Relaxed surfaces of IrV2O6 (P42/mnm)

Miller indices refer to the conventional cell with roughly a = 4.6 Å, c = 8.6 Å. A slab's termination, or an adsorbate's site, needn't be the most stable one. Unless it was free, the lattice is the bulk crystal's, which may come from another functional.

A (110) slab (8 Ir, 48 O and 16 V atoms, net moment 8 μB), relaxed in r2SCAN:
72
Lattice="6.5122 0 0 0 8.5133 0 0 0 27.021" pbc="T T F"
O 0 2.754 7.259
O 0 5.76 7.259
O 0 0 7.355
V 0 1.466 8.364
V 0 7.047 8.364
O 1.991 1.539 8.465
O 4.521 1.539 8.465
O 2.031 4.257 8.513
O 4.481 4.257 8.513
O 1.991 6.974 8.465
O 4.521 6.974 8.465
Ir 0 4.257 8.595
Ir 3.256 0 8.718
V 3.256 2.831 8.882
V 3.256 5.682 8.882
O 0 0 9.776
O 0 2.719 9.875
O 0 5.794 9.875
O 3.256 2.804 10.591
O 3.256 5.71 10.591
O 3.256 0 10.656
Ir 0 0 11.74
O 1.367 1.48 11.832
O 5.145 1.48 11.832
V 0 2.767 11.76
O 1.232 4.257 11.844
O 5.28 4.257 11.844
V 0 5.746 11.76
O 1.367 7.033 11.832
O 5.145 7.033 11.832
V 3.256 1.366 12.017
Ir 3.256 4.257 11.969
V 3.256 7.147 12.017
O 3.256 0 13.276
O 3.256 2.745 13.267
O 3.256 5.768 13.267
O 0 0 13.745
O 0 2.745 13.753
O 0 5.768 13.753
V 0 1.366 15.004
V 0 7.147 15.004
Ir 0 4.257 15.052
O 1.889 1.48 15.189
O 4.623 1.48 15.189
O 2.024 4.257 15.177
O 4.488 4.257 15.177
O 1.889 7.033 15.189
O 4.623 7.033 15.189
Ir 3.256 0 15.281
V 3.256 2.767 15.261
V 3.256 5.746 15.261
O 0 0 16.365
O 0 2.804 16.43
O 0 5.71 16.43
O 3.256 2.719 17.146
O 3.256 5.794 17.146
O 3.256 0 17.245
V 0 2.831 18.139
V 0 5.682 18.139
Ir 0 0 18.303
Ir 3.256 4.257 18.426
O 1.225 4.257 18.508
O 5.287 4.257 18.508
O 1.265 1.539 18.556
O 5.247 1.539 18.556
O 1.265 6.974 18.556
O 5.247 6.974 18.556
V 3.256 1.466 18.657
V 3.256 7.047 18.657
O 3.256 0 19.666
O 3.256 2.754 19.762
O 3.256 5.76 19.762

A (101) slab (6 Ir, 36 O and 12 V atoms, net moment 6 μB), relaxed in r2SCAN:
54
Lattice="4.6048 0 0 0 9.6789 0 0 0 25.7642" pbc="T T F"
O 1.866 1.311 7.01
O 0.436 6.15 7.01
O 3.646 3.393 7.373
O 3.261 8.232 7.373
V 4.522 4.775 7.864
V 2.386 9.615 7.864
Ir 2.386 2.503 8.712
O 1.338 4.204 8.739
Ir 4.521 7.342 8.712
O 0.965 9.044 8.739
O 3.431 0.831 8.95
O 3.476 5.67 8.95
O 1.003 1.842 10.018
O 1.299 6.682 10.018
V 0.077 0.226 10.327
O 3.199 3.445 10.293
V 2.225 5.065 10.327
O 3.709 8.284 10.293
O 0.906 4.387 11.373
O 1.396 9.226 11.373
V 0.063 2.68 11.502
V 2.24 7.52 11.502
O 3.705 1.031 11.643
O 3.202 5.87 11.643
O 1.35 2.216 12.773
O 0.953 7.056 12.773
Ir 2.302 0.458 12.882
Ir 0 5.297 12.882
O 3.652 3.539 12.992
O 3.255 8.378 12.992
O 1.403 4.724 14.121
O 0.899 9.564 14.121
V 2.365 3.075 14.262
V 4.542 7.915 14.262
O 3.208 1.369 14.391
O 3.699 6.208 14.391
V 4.527 0.69 15.438
V 2.38 5.529 15.438
O 0.896 2.31 15.471
O 1.406 7.15 15.471
O 3.305 3.913 15.746
O 3.602 8.752 15.746
O 1.174 0.085 16.814
O 1.129 4.924 16.814
O 3.64 1.551 17.025
O 3.267 6.39 17.025
Ir 0.084 3.252 17.053
Ir 2.219 8.092 17.053
V 2.219 0.98 17.9
V 0.083 5.819 17.9
O 1.344 2.362 18.391
O 0.959 7.202 18.391
O 4.168 4.444 18.754
O 2.739 9.284 18.754

A (210) slab (12 Ir, 72 O and 24 V atoms, net moment 12 μB), relaxed in r2SCAN with the first 48 atoms held:
108
Lattice="8.5133 0 0 0 10.2967 0 0 0 27.5893" pbc="T T F"
O 2.755 1.455 11.399
O 5.758 1.455 11.399
O 0 1.421 11.501
Ir 0 8.237 11.646
V 2.783 8.237 11.646
V 5.731 8.237 11.646
O 0 4.757 11.791
O 2.755 4.723 11.894
O 5.758 4.723 11.894
O 4.257 9.412 12.038
O 1.502 9.515 12.072
O 7.012 9.515 12.072
V 1.474 1.03 12.676
Ir 4.257 1.03 12.676
V 7.039 1.03 12.676
O 1.502 2.841 13.28
O 7.012 2.841 13.28
O 4.257 2.944 13.314
O 2.755 7.633 13.458
O 5.758 7.633 13.458
O 0 7.599 13.561
Ir 0 4.119 13.706
V 2.783 4.119 13.706
V 5.731 4.119 13.706
O 0 0.638 13.851
O 2.755 0.604 13.953
O 5.758 0.604 13.953
O 4.257 5.293 14.097
O 1.502 5.396 14.131
O 7.012 5.396 14.131
V 1.474 7.208 14.735
Ir 4.257 7.208 14.735
V 7.039 7.208 14.735
O 1.502 9.019 15.339
O 7.012 9.019 15.339
O 4.257 9.122 15.373
O 2.755 3.515 15.517
O 5.758 3.515 15.517
O 0 3.481 15.62
Ir 0 0 15.765
V 2.783 0 15.765
V 5.731 0 15.765
O 0 6.816 15.91
O 2.755 6.782 16.013
O 5.758 6.782 16.013
O 4.257 1.175 16.156
O 1.502 1.277 16.191
O 7.012 1.277 16.191
O 2.665 9.184 7.387
O 5.849 9.184 7.387
O 0 9.487 7.483
V 1.455 9.524 8.534
V 7.058 9.524 8.534
Ir 4.257 9.262 8.646
O 1.536 0.981 8.902
O 6.977 0.981 8.902
O 4.257 0.935 9.008
O 2.747 5.611 9.422
O 5.767 5.611 9.422
O 0 5.524 9.509
Ir 0 2.099 9.605
O 0 8.853 9.727
V 2.9 2.068 9.761
V 5.613 2.068 9.761
O 2.675 8.913 9.822
O 5.838 8.913 9.822
O 1.53 3.331 9.852
O 4.257 3.344 9.932
O 6.983 3.331 9.852
V 1.464 5.208 10.479
V 7.05 5.208 10.479
Ir 4.257 5.189 10.689
O 1.491 6.978 11.213
O 7.022 6.978 11.213
O 4.257 7.091 11.256
V 1.384 3.054 16.774
Ir 4.257 3.09 16.767
V 7.129 3.054 16.774
O 1.531 4.853 17.544
O 6.983 4.853 17.544
O 4.257 4.974 17.541
O 2.713 9.642 17.614
O 5.8 9.642 17.614
O 0 9.65 17.644
V 2.764 6.209 17.668
V 5.749 6.209 17.668
Ir 0 6.152 17.792
O 0 2.626 18.042
O 2.809 2.668 18.095
O 5.704 2.668 18.095
O 4.257 7.254 18.269
O 1.521 7.319 18.387
O 6.992 7.319 18.387
Ir 4.257 9.216 18.819
V 1.501 9.218 19.014
V 7.012 9.218 19.014
O 1.563 0.741 19.605
O 6.95 0.741 19.605
O 4.257 0.757 19.579
V 2.828 2.125 19.751
V 5.685 2.125 19.751
Ir 0 1.945 19.862
O 0 8.906 19.936
O 2.751 8.771 20.079
O 5.763 8.771 20.079
O 4.257 2.936 20.471
O 1.58 2.974 20.575
O 6.934 2.974 20.575
